Relaxed surfaces of BaNiO3 (P63/mmc)

Miller indices refer to the conventional cell with roughly a = 5.6 Å, c = 4.8 Å. A slab's termination, or an adsorbate's site, needn't be the most stable one. Unless it was free, the lattice is the bulk crystal's, which may come from another functional.

A (10-13) slab (14 Ba, 14 Ni and 42 O atoms), relaxed in r2SCAN+U with the first 27 atoms held:
70
Lattice="5.6503 0 0 2.8252 15.4384 0 0 0 27.606" pbc="T T F"
Ba 5.65 3.472 11.657
O 4.406 9.732 12.132
O 6.895 9.732 12.132
Ni 2.825 5.393 12.288
O 1.245 1.053 12.444
O 4.406 1.053 12.444
Ba 5.65 7.314 12.919
O 2.825 7.129 12.979
Ni 5.65 10.785 13.046
O 2.825 14.442 13.112
Ba 5.65 14.257 13.172
O 1.581 5.079 13.647
O 4.07 5.079 13.647
Ni 5.65 0.74 13.803
O 4.406 11.839 13.959
O 6.895 11.839 13.959
Ba 2.825 2.661 14.434
O 5.65 2.476 14.494
Ni 2.825 6.132 14.56
O 5.65 9.789 14.627
Ba 2.825 9.604 14.687
O 1.245 0.426 15.162
O 4.406 0.426 15.162
Ni 5.65 11.525 15.318
O 1.581 7.186 15.474
O 4.07 7.186 15.474
Ba 2.825 13.446 15.949
O 4.569 15.01 8.245
Ni 5.644 9.219 8.595
Ba 5.773 12.821 8.814
O 3.04 12.956 8.79
O 3.411 3.579 8.857
O 4.413 10.239 9.315
Ni 3.178 14.647 9.264
O 6.997 10.302 9.406
Ba 2.906 1.172 9.911
O 5.78 1.046 9.974
Ni 2.915 4.678 9.987
O 5.608 8.234 10.048
Ba 2.83 8.227 10.461
O 7.286 14.43 10.502
O 4.145 14.402 10.739
Ni 5.681 10.028 10.753
O 1.64 5.726 10.874
O 4.051 5.741 10.906
O 5.659 11.762 11.425
Ba 2.83 12.039 11.39
Ni 0.01 0.027 11.513
O 2.83 3.66 11.482
Ni 5.636 1.47 16.101
O 2.833 5.11 16.093
O 5.636 13.27 16.084
Ba 5.667 4.968 16.267
O 4.439 11.19 16.683
O 6.826 11.233 16.72
O 4.344 2.536 16.878
Ni 2.828 6.912 16.882
O 1.174 2.489 17.107
O 2.841 8.66 17.312
Ba 5.666 8.55 17.443
Ni 5.543 12.281 17.594
Ba 2.717 0.382 17.732
O 5.501 0.475 17.657
O 1.522 6.483 18.062
O 4.135 6.509 18.08
Ni 5.308 2.316 18.357
O 4.957 13.39 18.671
O 5.563 3.957 18.856
Ba 2.83 4.423 18.898
O 3.912 1.991 19.359

A (10-13) slab (14 Ba, 14 Ni and 42 O atoms), relaxed in r2SCAN+U with the first 27 atoms held:
70
Lattice="5.6503 0 0 2.8252 15.4384 0 0 0 27.606" pbc="T T F"
Ba 5.65 3.472 11.657
O 4.406 9.732 12.132
O 6.895 9.732 12.132
Ni 2.825 5.393 12.288
O 1.245 1.053 12.444
O 4.406 1.053 12.444
Ba 5.65 7.314 12.919
O 2.825 7.129 12.979
Ni 5.65 10.785 13.046
O 2.825 14.442 13.112
Ba 5.65 14.257 13.172
O 1.581 5.079 13.647
O 4.07 5.079 13.647
Ni 5.65 0.74 13.803
O 4.406 11.839 13.959
O 6.895 11.839 13.959
Ba 2.825 2.661 14.434
O 5.65 2.476 14.494
Ni 2.825 6.132 14.56
O 5.65 9.789 14.627
Ba 2.825 9.604 14.687
O 1.245 0.426 15.162
O 4.406 0.426 15.162
Ni 5.65 11.525 15.318
O 1.581 7.186 15.474
O 4.07 7.186 15.474
Ba 2.825 13.446 15.949
O 4.572 15.011 8.247
Ni 5.658 9.219 8.595
Ba 5.778 12.817 8.816
O 3.045 12.953 8.793
O 3.501 3.575 8.894
O 4.438 10.235 9.3
Ni 3.184 14.643 9.266
O 6.991 10.318 9.404
Ba 2.915 1.178 9.916
O 5.786 1.038 9.972
Ni 2.926 4.671 9.993
O 5.604 8.225 10.067
Ba 2.835 8.214 10.468
O 7.29 14.427 10.5
O 4.149 14.399 10.742
Ni 5.684 10.023 10.755
O 1.643 5.724 10.872
O 4.058 5.74 10.913
O 5.659 11.764 11.428
Ba 2.83 12.04 11.403
Ni 0.012 0.026 11.514
O 2.826 3.657 11.495
Ni 5.637 1.469 16.101
O 2.831 5.109 16.092
O 5.637 13.27 16.084
Ba 5.669 4.968 16.265
O 4.439 11.19 16.683
O 6.825 11.233 16.72
O 4.347 2.534 16.884
Ni 2.833 6.913 16.894
O 1.177 2.486 17.107
O 2.838 8.664 17.281
Ba 5.665 8.55 17.435
Ni 5.543 12.281 17.595
Ba 2.721 0.379 17.731
O 5.503 0.469 17.653
O 1.521 6.479 18.055
O 4.149 6.483 18.054
Ni 5.315 2.308 18.36
O 4.958 13.389 18.673
O 5.575 3.942 18.874
Ba 2.832 4.408 18.894
O 3.917 1.983 19.363
